Relaxed structures: P6322 Ni3N(11-21) on I-42d CuBSe2(101)

3 cells of Ni3N(11-21) on 4 of CuBSe2(101), with [2-1-1-3] along [11-1]; the film is strained by +4.0% and −2.3% in the plane and −0.6% along its normal. The learned potential PET-MAD placed the film on the substrate, for up to three pairs of terminations. DFT then relaxed up to 6 Å on each side of the interface, with the rest of the substrate held and the rest of the film rigid, and the same atoms of each slab alone.

The interface (32 B, 32 Cu, 36 N, 108 Ni and 64 Se atoms), relaxed in r2SCAN+rVV10:
272
Lattice="-2.6367 5.4954 0 -18.4566 -5.4954 0 0 0 43.2" pbc="T T F"
Se -17.174 0.525 6.775
Se -11.901 0.525 6.775
Se -6.628 0.525 6.775
Se -1.355 0.525 6.775
Se -20.003 -1.684 7.473
Se -14.73 -1.684 7.473
Se -9.457 -1.684 7.473
Se -6.82 3.812 7.473
B -15.53 -3.503 7.658
B -12.894 1.992 7.658
B -7.62 1.992 7.658
B -2.347 1.992 7.658
B -15.828 -0.084 8.193
B -10.555 -0.084 8.193
B -5.281 -0.084 8.193
B -2.644 5.412 8.193
Se -17.219 -3.863 8.588
Se -14.583 1.632 8.588
Se -9.309 1.632 8.588
Se -4.036 1.632 8.588
Cu -18.515 -2.024 9.32
Cu -13.241 -2.025 9.32
Cu -7.968 -2.025 9.32
Cu -5.331 3.471 9.32
Se -16.889 -0.426 9.947
Se -11.615 -0.426 9.947
Se -6.342 -0.426 9.947
Se -3.705 5.069 9.947
Cu -15.816 -4.206 10.48
Cu -13.18 1.29 10.48
Cu -7.906 1.29 10.48
Cu -2.633 1.29 10.48
Se -19.777 -2.399 11.296
Se -14.504 -2.399 11.296
Se -9.231 -2.399 11.296
Se -6.594 3.096 11.296
B -15.822 -0.838 11.671
B -10.549 -0.838 11.671
B -5.276 -0.838 11.671
B -2.639 4.658 11.671
Se -17.381 -4.635 12.239
Se -14.745 0.86 12.239
Se -9.472 0.86 12.239
Se -4.198 0.86 12.239
B -18.457 -2.945 12.818
B -13.183 -2.945 12.818
B -10.547 2.55 12.818
B -5.273 2.55 12.818
Se -17.138 -1.372 13.182
Se -11.865 -1.372 13.182
Se -6.592 -1.372 13.182
Se -3.955 4.124 13.182
Cu -18.457 0.435 13.974
Cu -13.183 0.435 13.974
Cu -7.91 0.435 13.974
Cu -2.637 0.435 13.974
Se -14.258 -3.37 14.553
Se -11.622 2.125 14.553
Se -6.348 2.125 14.553
Se -1.075 2.125 14.553
Cu -15.82 -1.68 15.131
Cu -10.547 -1.68 15.131
Cu -7.91 3.815 15.131
Cu -2.637 3.815 15.131
Se -19.775 0.127 15.923
Se -14.502 0.127 15.923
Se -9.228 0.127 15.923
Se -3.955 0.127 15.923
B -18.457 -3.795 16.288
B -13.183 -3.795 16.288
B -10.547 1.7 16.288
B -5.273 1.7 16.288
Se -17.381 -2.105 16.866
Se -12.108 -2.105 16.866
Se -9.472 3.39 16.866
Se -4.198 3.39 16.866
B -18.457 -0.415 17.444
B -13.183 -0.415 17.444
B -7.91 -0.415 17.444
B -2.637 -0.415 17.444
Se -17.138 1.159 17.809
Se -11.865 1.159 17.809
Se -6.592 1.158 17.809
Se -1.318 1.159 17.809
Cu -15.82 -2.53 18.601
Cu -10.547 -2.53 18.601
Cu -7.91 2.965 18.601
Cu -2.637 2.965 18.601
Se -8.981 -0.81 19.117
Se -14.265 -0.861 19.159
Se -19.53 -0.835 19.192
Se -3.76 -0.796 19.151
Cu -18.539 -4.681 19.831
Cu -15.856 0.792 19.769
Cu -10.594 0.81 19.763
Cu -5.371 0.857 19.835
Se -9.277 2.642 20.426
Se -17.141 -2.896 20.541
Se -4.027 2.697 20.494
Se -11.898 -2.92 20.581
B -7.87 -1.212 20.801
B -18.456 -1.304 20.915
B -13.223 -1.303 20.894
B -5.386 4.239 20.895
Se -12.094 0.329 21.547
Se -17.34 0.353 21.565
Se -6.855 0.392 21.646
Se -1.714 0.426 21.576
B -13.072 2.11 22.021
B -8.041 2.098 21.994
B -15.803 -3.435 22.061
Se -9.361 -1.641 22.131
B -2.787 2.171 22.06
Se -19.819 -1.838 22.416
Se -6.759 3.737 22.354
Se -14.529 -1.806 22.452
Cu -2.788 5.429 23.26
Se -9.32 1.895 23.549
Cu -16.22 -0.259 23.597
Cu -12.627 -0.81 23.739
Se -4.074 2.032 23.731
Se -16.863 -4.002 23.774
Cu -7.771 -1.415 23.87
Cu -10.253 -0.357 24.034
Cu -5.004 -0.281 24.068
Cu -5.068 4.563 24.098
Cu -18.183 -2 24.169
Se -13.111 1.772 24.219
Ni -11.491 -2.119 25.498
Ni -19.151 -0.256 25.534
Ni -13.985 -1.504 25.618
Ni -0.692 0.288 25.64
Ni -14.787 0.868 25.609
Ni -3.28 0.898 25.576
Ni -5.868 1.454 25.638
N -13.103 -3.053 25.746
Ni -8.868 -2.639 25.717
Ni -8.432 2.184 25.665
N -2.286 4.314 25.735
Ni -16.726 -0.87 25.792
Ni -11.992 0.328 25.83
N -7.475 0.657 25.823
Ni -3.907 3.363 25.82
Ni -14.647 -3.981 25.912
Ni -17.187 -3.29 25.942
Ni -6.608 -0.938 25.886
Ni -6.627 3.931 25.934
Ni -9.074 -0.232 26.046
Ni -1.382 2.772 25.965
N -9.87 2.971 26.632
N -15.165 -0.618 26.69
N -1.868 1.177 26.736
Ni -2.329 -0.447 27.525
Ni -10.282 1.393 27.486
Ni -12.934 2.035 27.538
Ni -12.919 -2.805 27.557
Ni -15.529 -2.231 27.581
Ni -18.193 -1.608 27.575
Ni -4.914 0.22 27.576
Ni -7.544 0.869 27.641
Ni -2.332 4.516 27.576
N -17.19 -3.16 27.744
Ni -10.909 -1.044 27.738
N -11.948 0.476 27.669
N -6.638 4.124 27.719
Ni -13.636 -0.369 27.849
Ni -5.567 2.618 27.832
Ni -16.159 -4.689 27.851
Ni -18.845 -4.071 27.906
Ni -8.303 -1.642 27.901
Ni -16.254 0.275 27.91
Ni -3.066 2.048 27.876
Ni -8.322 3.262 27.886
N -11.424 -2.574 28.693
N -19.315 -0.741 28.748
N -6.079 1.077 28.775
Ni -14.501 -3.507 29.523
Ni -19.789 -2.347 29.549
Ni -9.239 0.145 29.487
Ni -11.838 0.719 29.522
Ni -14.512 1.329 29.544
Ni -3.949 3.813 29.512
Ni -17.133 -2.929 29.576
Ni -3.934 -1.12 29.556
Ni -6.599 -0.526 29.552
N -8.279 -1.421 29.719
N -16.176 0.425 29.729
N -2.985 2.251 29.716
Ni -9.951 -2.318 29.849
Ni -12.598 -1.712 29.85
Ni -15.178 -1.122 29.857
Ni -17.842 -0.493 29.89
Ni -20.519 0.111 29.864
Ni -1.996 0.7 29.856
Ni -4.633 1.337 29.901
Ni -7.317 1.945 29.869
Ni -9.909 2.529 29.854
N -15.662 -2.702 30.724
N -10.389 0.961 30.724
N -5.115 4.625 30.724
Ni -16.138 -4.289 31.547
Ni -18.765 -3.622 31.495
Ni -10.865 -0.626 31.547
Ni -13.491 0.041 31.495
Ni -5.592 3.038 31.547
Ni -8.218 3.705 31.495
Ni -8.232 -1.209 31.554
Ni -16.142 0.623 31.554
Ni -2.959 2.455 31.554
N -17.813 -5.19 31.702
N -12.539 -1.527 31.702
N -7.266 2.137 31.702
Ni -11.533 -3.067 31.838
Ni -16.87 -1.833 31.849
Ni -19.443 -1.235 31.838
Ni -3.687 -0.001 31.849
Ni -6.259 0.597 31.838
Ni -11.597 1.831 31.849
Ni -14.198 -2.446 31.877
Ni -8.925 1.218 31.877
Ni -3.652 4.882 31.877
N -6.759 -0.984 32.691
N -14.669 0.848 32.691
N -1.486 2.68 32.691
Ni -17.732 -4.985 33.518
Ni -9.871 -1.905 33.481
Ni -12.459 -1.321 33.518
Ni -15.123 -0.757 33.51
Ni -17.781 -0.073 33.481
Ni -1.94 1.074 33.51
Ni -4.598 1.759 33.481
Ni -7.185 2.342 33.518
Ni -9.85 2.906 33.51
N -16.808 -1.633 33.691
N -3.625 0.199 33.691
N -11.535 2.031 33.691
Ni -13.197 -3.761 33.834
Ni -18.484 -2.528 33.833
Ni -5.301 -0.696 33.833
Ni -7.924 -0.097 33.834
Ni -13.211 1.135 33.833
Ni -2.651 3.567 33.834
Ni -15.795 -3.172 33.865
Ni -10.522 0.492 33.865
Ni -5.248 4.155 33.865
N -16.27 -4.73 34.826
N -10.997 -1.066 34.826
N -5.724 2.598 34.826
Ni -11.484 -2.696 35.514
Ni -16.78 -1.49 35.541
Ni -19.394 -0.864 35.514
Ni -3.597 0.342 35.541
Ni -6.21 0.968 35.514
Ni -11.507 2.174 35.541
Ni -14.035 -2.019 35.565
Ni -0.852 -0.187 35.565
Ni -8.762 1.645 35.565
Ni -17.599 -3.826 35.653
N -13.077 -3.595 35.72
Ni -9.405 -0.855 35.706
Ni -12.326 -0.162 35.653
N -7.803 0.069 35.72
Ni -17.315 0.977 35.706
Ni -4.131 2.809 35.706
Ni -7.053 3.502 35.653
N -2.53 3.732 35.72
Ni -6.901 -1.515 35.842
Ni -14.81 0.317 35.842
Ni -1.627 2.149 35.842
N -15.322 -1.231 36.464
N -2.139 0.6 36.464
N -10.049 2.432 36.464

The strained slab of P6322 Ni3N(11-21) alone (36 N and 108 Ni atoms), relaxed in r2SCAN+rVV10:
144
Lattice="-2.6367 5.4954 0 -18.4566 -5.4954 0 0 0 24" pbc="T T F"
N -12.909 -3.041 6.577
Ni -11.34 -2.118 6.637
Ni -13.817 -1.49 6.621
Ni -19.249 -0.286 6.637
Ni -0.633 0.342 6.621
N -7.634 0.623 6.577
Ni -6.066 1.546 6.637
Ni -8.543 2.174 6.621
N -2.361 4.287 6.576
Ni -16.787 -0.886 6.701
Ni -3.603 0.946 6.702
Ni -11.514 2.778 6.702
Ni -6.722 -0.915 6.84
Ni -14.632 0.917 6.84
Ni -1.449 2.748 6.84
Ni -14.516 -3.944 6.912
Ni -17.272 -3.374 6.883
Ni -9.242 -0.28 6.912
Ni -12 0.289 6.883
Ni -3.969 3.383 6.912
Ni -6.725 3.953 6.883
N -15.179 -0.683 7.513
N -1.996 1.149 7.513
N -9.906 2.981 7.512
Ni -15.553 -2.264 8.445
Ni -2.369 -0.432 8.445
Ni -10.279 1.4 8.445
Ni -12.919 -2.823 8.529
Ni -18.207 -1.615 8.497
Ni -5.024 0.217 8.497
Ni -7.645 0.841 8.529
Ni -12.934 2.048 8.497
Ni -2.372 4.504 8.529
N -17.237 -3.186 8.651
N -11.964 0.478 8.651
N -6.691 4.142 8.651
Ni -16.151 -4.694 8.752
Ni -18.904 -4.06 8.837
Ni -8.326 -1.624 8.834
Ni -10.878 -1.03 8.752
Ni -13.63 -0.397 8.837
Ni -16.236 0.208 8.834
Ni -3.053 2.04 8.834
Ni -5.604 2.633 8.752
Ni -8.357 3.267 8.837
N -11.447 -2.582 9.666
N -19.357 -0.75 9.666
N -6.173 1.082 9.666
Ni -14.528 -3.518 10.438
Ni -9.255 0.145 10.438
Ni -3.981 3.809 10.438
Ni -17.144 -2.94 10.487
Ni -19.815 -2.351 10.485
Ni -3.961 -1.109 10.487
Ni -6.632 -0.519 10.485
Ni -11.871 0.723 10.487
Ni -14.542 1.312 10.485
N -8.298 -1.427 10.654
N -16.209 0.404 10.654
N -3.025 2.236 10.654
Ni -9.966 -2.326 10.807
Ni -12.638 -1.716 10.792
Ni -15.2 -1.138 10.786
Ni -17.876 -0.494 10.807
Ni -20.549 0.115 10.792
Ni -2.017 0.694 10.786
Ni -4.693 1.338 10.807
Ni -7.365 1.947 10.792
Ni -9.927 2.526 10.786
N -15.689 -2.708 11.656
N -10.416 0.956 11.656
N -5.142 4.619 11.656
Ni -18.792 -3.628 12.426
Ni -13.518 0.035 12.426
Ni -8.245 3.699 12.426
Ni -16.165 -4.295 12.478
Ni -8.259 -1.215 12.485
Ni -10.892 -0.631 12.478
Ni -16.169 0.617 12.485
Ni -2.986 2.449 12.485
Ni -5.619 3.032 12.478
N -17.84 -5.196 12.633
N -12.566 -1.533 12.633
N -7.293 2.131 12.633
Ni -11.56 -3.072 12.769
Ni -14.225 -2.451 12.808
Ni -16.897 -1.839 12.78
Ni -19.47 -1.241 12.769
Ni -3.714 -0.007 12.78
Ni -6.286 0.591 12.769
Ni -8.952 1.212 12.808
Ni -11.624 1.825 12.78
Ni -3.679 4.876 12.808
N -6.787 -0.989 13.622
N -14.697 0.842 13.622
N -1.513 2.674 13.622
Ni -17.759 -4.991 14.449
Ni -9.898 -1.911 14.412
Ni -12.486 -1.327 14.449
Ni -15.15 -0.763 14.442
Ni -17.808 -0.079 14.412
Ni -1.967 1.068 14.442
Ni -4.625 1.753 14.412
Ni -7.213 2.336 14.449
Ni -9.877 2.9 14.442
N -16.835 -1.639 14.622
N -3.652 0.193 14.622
N -11.562 2.025 14.622
Ni -13.224 -3.767 14.766
Ni -15.822 -3.178 14.796
Ni -18.511 -2.534 14.765
Ni -5.328 -0.702 14.765
Ni -7.951 -0.103 14.766
Ni -10.549 0.486 14.796
Ni -13.238 1.129 14.765
Ni -2.678 3.561 14.766
Ni -5.275 4.149 14.796
N -16.298 -4.736 15.757
N -11.024 -1.072 15.757
N -5.751 2.592 15.757
Ni -11.511 -2.702 16.445
Ni -19.421 -0.87 16.445
Ni -6.238 0.962 16.445
Ni -14.062 -2.025 16.496
Ni -16.808 -1.496 16.472
Ni -0.879 -0.193 16.496
Ni -3.624 0.336 16.472
Ni -8.789 1.639 16.496
Ni -11.534 2.168 16.472
Ni -17.626 -3.832 16.584
Ni -9.432 -0.861 16.637
Ni -12.353 -0.168 16.584
Ni -17.342 0.971 16.637
Ni -4.159 2.803 16.637
Ni -7.08 3.496 16.584
N -13.104 -3.601 16.651
N -7.83 0.063 16.651
N -2.557 3.727 16.651
Ni -6.928 -1.521 16.774
Ni -14.838 0.311 16.774
Ni -1.654 2.143 16.774
N -15.349 -1.237 17.395
N -2.166 0.595 17.395
N -10.076 2.426 17.395

The interface (32 B, 32 Cu, 36 N, 108 Ni and 64 Se atoms), relaxed in r2SCAN+rVV10:
272
Lattice="-2.6367 5.4954 0 -18.4566 -5.4954 0 0 0 43.2" pbc="T T F"
Se -17.174 0.525 6.992
Se -11.901 0.525 6.992
Se -6.628 0.525 6.992
Se -1.355 0.525 6.992
Se -20.003 -1.684 7.689
Se -14.73 -1.684 7.689
Se -9.457 -1.684 7.689
Se -6.82 3.812 7.689
B -15.53 -3.503 7.875
B -12.894 1.992 7.875
B -7.62 1.992 7.875
B -2.347 1.992 7.875
B -15.828 -0.084 8.41
B -10.555 -0.084 8.41
B -5.281 -0.084 8.41
B -2.644 5.412 8.41
Se -17.219 -3.863 8.805
Se -14.583 1.632 8.805
Se -9.309 1.632 8.805
Se -4.036 1.632 8.805
Cu -18.515 -2.024 9.537
Cu -13.241 -2.025 9.537
Cu -7.968 -2.025 9.537
Cu -5.331 3.471 9.537
Se -16.889 -0.426 10.164
Se -11.615 -0.426 10.164
Se -6.342 -0.426 10.164
Se -3.705 5.069 10.164
Cu -15.816 -4.206 10.697
Cu -13.18 1.29 10.697
Cu -7.906 1.29 10.697
Cu -2.633 1.29 10.697
Se -19.777 -2.399 11.512
Se -14.504 -2.399 11.512
Se -9.231 -2.399 11.512
Se -6.594 3.096 11.512
B -15.822 -0.838 11.888
B -10.549 -0.838 11.888
B -5.276 -0.838 11.888
B -2.639 4.658 11.888
Se -17.381 -4.635 12.456
Se -14.745 0.86 12.456
Se -9.472 0.86 12.456
Se -4.198 0.86 12.456
B -18.457 -2.945 13.034
B -13.183 -2.945 13.034
B -10.547 2.55 13.034
B -5.273 2.55 13.034
Se -17.138 -1.372 13.399
Se -11.865 -1.372 13.399
Se -6.592 -1.372 13.399
Se -3.955 4.124 13.399
Cu -18.457 0.435 14.191
Cu -13.183 0.435 14.191
Cu -7.91 0.435 14.191
Cu -2.637 0.435 14.191
Se -14.258 -3.37 14.769
Se -11.622 2.125 14.769
Se -6.348 2.125 14.769
Se -1.075 2.125 14.769
Cu -15.82 -1.68 15.348
Cu -10.547 -1.68 15.348
Cu -7.91 3.815 15.348
Cu -2.637 3.815 15.348
Se -19.775 0.127 16.14
Se -14.502 0.127 16.14
Se -9.228 0.127 16.14
Se -3.955 0.127 16.14
B -18.457 -3.795 16.504
B -13.183 -3.795 16.504
B -10.547 1.7 16.504
B -5.273 1.7 16.504
Se -17.381 -2.105 17.083
Se -12.108 -2.105 17.083
Se -9.472 3.39 17.083
Se -4.198 3.39 17.083
B -18.457 -0.415 17.661
B -13.183 -0.415 17.661
B -7.91 -0.415 17.661
B -2.637 -0.415 17.661
Se -17.138 1.159 18.026
Se -11.865 1.159 18.026
Se -6.592 1.158 18.026
Se -1.318 1.159 18.026
Cu -15.82 -2.53 18.818
Cu -10.547 -2.53 18.818
Cu -7.91 2.965 18.818
Cu -2.637 2.965 18.818
Se -19.491 -0.887 19.39
Se -14.276 -0.805 19.366
Se -8.994 -0.815 19.42
Se -3.708 -0.841 19.392
Cu -18.456 -4.748 19.943
Cu -15.893 0.823 19.988
Cu -5.357 0.771 20.014
Cu -10.638 0.821 20.075
Se -11.94 -2.836 20.644
Se -3.988 2.592 20.648
Se -17.148 -2.96 20.758
Se -9.266 2.657 20.768
B -18.42 -1.341 21.13
B -13.207 -1.24 21.079
B -5.236 4.208 21.09
B -7.943 -1.267 21.174
Se -1.477 0.333 21.726
Se -17.349 0.316 21.771
Se -6.855 0.413 21.821
Se -12.157 0.383 21.878
B -2.574 2.114 22.056
B -13.317 2.136 22.193
B -15.822 -3.497 22.264
B -7.923 2.202 22.269
Se -14.673 -1.777 22.469
Se -19.773 -1.85 22.582
Se -9.367 -1.785 22.645
Se -6.579 3.739 22.609
Cu -5.287 0.141 23.613
Cu -15.945 -0.188 23.746
Se -14.684 1.868 23.672
Se -3.513 1.795 23.792
Cu -0.735 -0.154 24.006
Se -8.74 1.834 24.136
Cu -11.039 2.22 24.239
Se -16.282 -3.895 24.392
Cu -18.655 -3.049 24.391
Cu -13.323 -1.691 24.354
Cu -10.887 -0.334 24.395
Cu -5.204 3.476 24.563
N -12.534 2.142 25.399
N -18.255 -1.501 25.493
N -5.037 0.175 25.499
Ni -17.492 0.072 25.737
Ni -2.019 1.178 25.702
Ni -17.838 -4.884 25.922
Ni -14.217 1.829 25.938
Ni -9.733 -1.754 26.125
Ni -14.931 -0.597 26.056
Ni -7.087 2.413 26.11
Ni -9.692 3.105 26.134
N -15.89 0.933 26.234
Ni -4.527 1.756 26.22
Ni -16.86 -2.391 26.257
Ni -12.186 -1.211 26.32
N -8.08 -0.908 26.284
Ni -3.753 4.282 26.349
Ni -14.191 -3.004 26.374
Ni -3.765 -0.716 26.362
Ni -9.018 0.621 26.448
Ni -11.527 1.112 26.391
N -2.841 2.71 26.393
Ni -19.695 -1.838 26.452
Ni -6.485 0.022 26.469
N -0.778 0.482 27.084
N -13.771 -1.438 27.233
N -8.532 2.229 27.274
Ni -16.034 -4.175 27.945
Ni -18.618 -3.503 27.988
Ni -13.406 0.202 28.046
Ni -16.024 0.711 28.036
Ni -8.128 -1.13 28.106
Ni -10.715 -0.482 28.132
Ni -5.498 3.145 28.06
Ni -8.108 3.827 28.092
N -16.961 -2.594 28.165
N -3.794 -0.778 28.24
N -11.713 1.058 28.25
Ni -2.849 2.589 28.17
Ni -15.304 -1.708 28.346
Ni -17.984 -1.053 28.273
Ni -20.65 -0.417 28.332
Ni -2.166 0.168 28.311
Ni -10.082 -2.899 28.37
Ni -12.635 -2.363 28.408
Ni -7.357 1.365 28.409
Ni -10.036 1.975 28.412
Ni -4.78 0.754 28.458
N -17.519 0.505 29.183
N -9.588 -1.351 29.293
N -4.341 2.355 29.299
Ni -14.408 -3.408 30.028
Ni -17.078 -2.795 30.018
Ni -19.668 -2.184 30.006
Ni -6.508 -0.394 30.043
Ni -14.423 1.427 30.039
Ni -3.86 -0.975 30.077
Ni -9.115 0.266 30.071
Ni -11.788 0.854 30.077
Ni -3.85 3.967 30.061
N -12.746 -2.503 30.228
N -20.64 -0.629 30.186
N -7.459 1.169 30.231
Ni -16.336 -0.365 30.342
Ni -18.983 0.269 30.334
Ni -0.553 0.906 30.343
Ni -8.373 -2.209 30.372
Ni -11.078 -1.592 30.403
Ni -13.737 -0.953 30.363
Ni -3.108 1.473 30.373
Ni -5.806 2.098 30.417
Ni -8.448 2.713 30.387
N -18.524 -3.034 31.23
N -5.341 -1.202 31.23
N -13.251 0.63 31.23
Ni -15.421 -2.114 31.998
Ni -2.238 -0.282 31.998
Ni -10.148 1.55 31.998
Ni -12.772 -2.692 32.057
Ni -18.048 -1.449 32.057
Ni -4.865 0.383 32.057
Ni -7.499 0.972 32.057
Ni -12.775 2.215 32.057
Ni -2.226 4.635 32.057
N -8.465 -2.378 32.205
N -16.375 -0.546 32.205
N -3.192 1.285 32.205
Ni -9.473 -0.839 32.345
Ni -17.383 0.993 32.345
Ni -4.2 2.825 32.345
Ni -17.321 -3.906 32.357
Ni -6.807 -1.458 32.382
Ni -12.048 -0.242 32.357
Ni -14.717 0.374 32.382
Ni -1.533 2.206 32.382
Ni -6.774 3.421 32.357
N -14.247 -2.923 33.191
N -8.973 0.74 33.191
N -3.7 4.404 33.191
Ni -11.123 -2 33.991
Ni -13.81 -1.314 34.034
Ni -16.45 -0.756 34.02
Ni -19.033 -0.168 33.991
Ni -0.627 0.518 34.034
Ni -3.266 1.075 34.02
Ni -5.849 1.664 33.991
Ni -8.537 2.35 34.034
Ni -11.176 2.907 34.02
N -17.389 -4.114 34.205
N -12.115 -0.45 34.205
N -6.842 3.213 34.205
Ni -13.065 -3.791 34.324
Ni -15.707 -3.215 34.343
Ni -7.791 -0.128 34.324
Ni -10.434 0.449 34.343
Ni -2.518 3.536 34.324
Ni -5.16 4.112 34.343
Ni -18.387 -2.56 34.38
Ni -5.204 -0.729 34.38
Ni -13.114 1.103 34.38
N -9.986 -2.831 35.344
N -17.896 -1 35.344
N -4.713 0.832 35.344
Ni -6.96 -1.875 35.908
Ni -14.87 -0.043 35.908
Ni -1.687 1.789 35.908
Ni -17.521 -4.305 35.973
Ni -9.501 -1.202 36.029
Ni -12.247 -0.642 35.973
Ni -17.411 0.629 36.029
Ni -4.228 2.461 36.029
Ni -6.974 3.022 35.973
Ni -11.582 -3.046 36.217
Ni -14.114 -2.426 36.203
Ni -16.554 -1.919 36.153
Ni -19.492 -1.214 36.217
N -7.893 -0.314 36.238
Ni -3.37 -0.087 36.153
Ni -6.309 0.618 36.217
Ni -8.84 1.238 36.203
N -15.803 1.518 36.238
Ni -11.28 1.745 36.153
N -2.619 3.35 36.238
Ni -3.567 4.902 36.203

The strained slab of P6322 Ni3N(11-21) alone (36 N and 108 Ni atoms), relaxed in r2SCAN+rVV10:
144
Lattice="-2.6367 5.4954 0 -18.4566 -5.4954 0 0 0 24" pbc="T T F"
N -18.121 -1.569 6.617
N -4.938 0.263 6.617
N -12.848 2.095 6.617
Ni -9.759 -1.845 7.249
Ni -17.669 -0.014 7.249
Ni -4.486 1.818 7.249
N -8.145 -0.907 7.3
Ni -15.102 -0.601 7.325
N -16.055 0.925 7.3
Ni -1.918 1.231 7.325
N -2.872 2.757 7.3
Ni -9.828 3.062 7.325
Ni -17.517 -4.877 7.411
Ni -19.646 -1.818 7.438
Ni -12.244 -1.213 7.411
Ni -6.463 0.013 7.438
Ni -14.373 1.845 7.438
Ni -6.971 2.451 7.411
Ni -16.922 -2.474 7.509
Ni -3.739 -0.642 7.509
Ni -11.649 1.19 7.509
Ni -14.293 -3.027 7.583
Ni -9.02 0.637 7.584
Ni -3.746 4.3 7.583
N -13.811 -1.421 8.297
N -0.627 0.411 8.297
N -8.538 2.243 8.297
Ni -16.002 -4.162 9.198
Ni -18.673 -3.481 9.184
Ni -8.112 -1.089 9.217
Ni -10.728 -0.498 9.198
Ni -13.399 0.183 9.184
Ni -16.022 0.743 9.217
Ni -2.839 2.575 9.217
Ni -5.455 3.166 9.198
Ni -8.126 3.846 9.184
N -16.974 -2.606 9.366
N -3.791 -0.774 9.366
N -11.701 1.057 9.366
Ni -10.068 -2.903 9.541
Ni -12.646 -2.325 9.534
Ni -15.313 -1.703 9.54
Ni -17.978 -1.072 9.541
Ni -20.556 -0.493 9.534
Ni -2.13 0.129 9.54
Ni -4.795 0.76 9.541
Ni -7.372 1.339 9.534
Ni -10.04 1.961 9.54
N -9.566 -1.326 10.391
N -17.476 0.506 10.391
N -4.293 2.338 10.391
Ni -14.381 -3.394 11.201
Ni -17.041 -2.821 11.207
Ni -19.672 -2.228 11.177
Ni -3.858 -0.989 11.207
Ni -6.488 -0.397 11.177
Ni -9.108 0.27 11.201
Ni -11.768 0.843 11.207
Ni -14.398 1.435 11.177
Ni -3.835 3.933 11.201
N -12.713 -2.491 11.355
N -20.623 -0.659 11.355
N -7.44 1.173 11.355
Ni -8.372 -2.199 11.505
Ni -11.051 -1.582 11.53
Ni -13.713 -0.951 11.501
Ni -16.282 -0.367 11.505
Ni -18.961 0.25 11.53
Ni -0.529 0.881 11.501
Ni -3.099 1.464 11.505
Ni -5.778 2.082 11.53
Ni -8.439 2.713 11.501
N -18.504 -3.045 12.373
N -5.321 -1.213 12.373
N -13.231 0.619 12.373
Ni -15.401 -2.125 13.141
Ni -2.218 -0.293 13.141
Ni -10.128 1.539 13.141
Ni -12.752 -2.703 13.2
Ni -18.028 -1.46 13.199
Ni -20.662 -0.871 13.2
Ni -4.845 0.372 13.199
Ni -7.478 0.961 13.2
Ni -12.755 2.204 13.199
N -8.445 -2.389 13.348
N -16.355 -0.557 13.348
N -3.171 1.274 13.348
Ni -17.301 -3.917 13.499
Ni -6.786 -1.468 13.524
Ni -9.453 -0.85 13.487
Ni -12.027 -0.253 13.499
Ni -14.696 0.363 13.524
Ni -17.363 0.982 13.487
Ni -1.513 2.195 13.524
Ni -4.18 2.814 13.487
Ni -6.754 3.41 13.499
N -14.226 -2.934 14.333
N -8.953 0.729 14.333
N -3.679 4.393 14.333
Ni -11.102 -2.01 15.133
Ni -19.012 -0.179 15.133
Ni -5.829 1.653 15.133
Ni -13.79 -1.325 15.177
Ni -16.429 -0.767 15.162
Ni -0.606 0.507 15.177
Ni -3.246 1.065 15.162
Ni -8.516 2.339 15.177
Ni -11.156 2.896 15.162
N -17.368 -4.125 15.347
N -12.095 -0.461 15.347
N -6.821 3.203 15.347
Ni -13.044 -3.802 15.467
Ni -15.687 -3.226 15.485
Ni -18.367 -2.571 15.522
Ni -5.184 -0.739 15.522
Ni -7.771 -0.139 15.467
Ni -10.413 0.438 15.485
Ni -13.094 1.092 15.522
Ni -2.498 3.525 15.467
Ni -5.14 4.101 15.485
N -9.966 -2.842 16.486
N -17.876 -1.01 16.486
N -4.693 0.821 16.486
Ni -17.5 -4.316 17.115
Ni -6.94 -1.886 17.05
Ni -12.227 -0.653 17.115
Ni -14.85 -0.054 17.05
Ni -1.667 1.778 17.05
Ni -6.954 3.011 17.115
Ni -9.481 -1.213 17.171
Ni -17.391 0.619 17.171
Ni -4.208 2.45 17.171
Ni -14.093 -2.436 17.345
Ni -16.533 -1.93 17.296
Ni -3.35 -0.098 17.296
Ni -8.82 1.227 17.345
Ni -11.26 1.734 17.296
Ni -3.547 4.891 17.345
Ni -11.562 -3.057 17.36
Ni -19.472 -1.225 17.36
N -7.872 -0.324 17.38
Ni -6.289 0.607 17.36
N -15.782 1.507 17.38
N -2.599 3.339 17.38
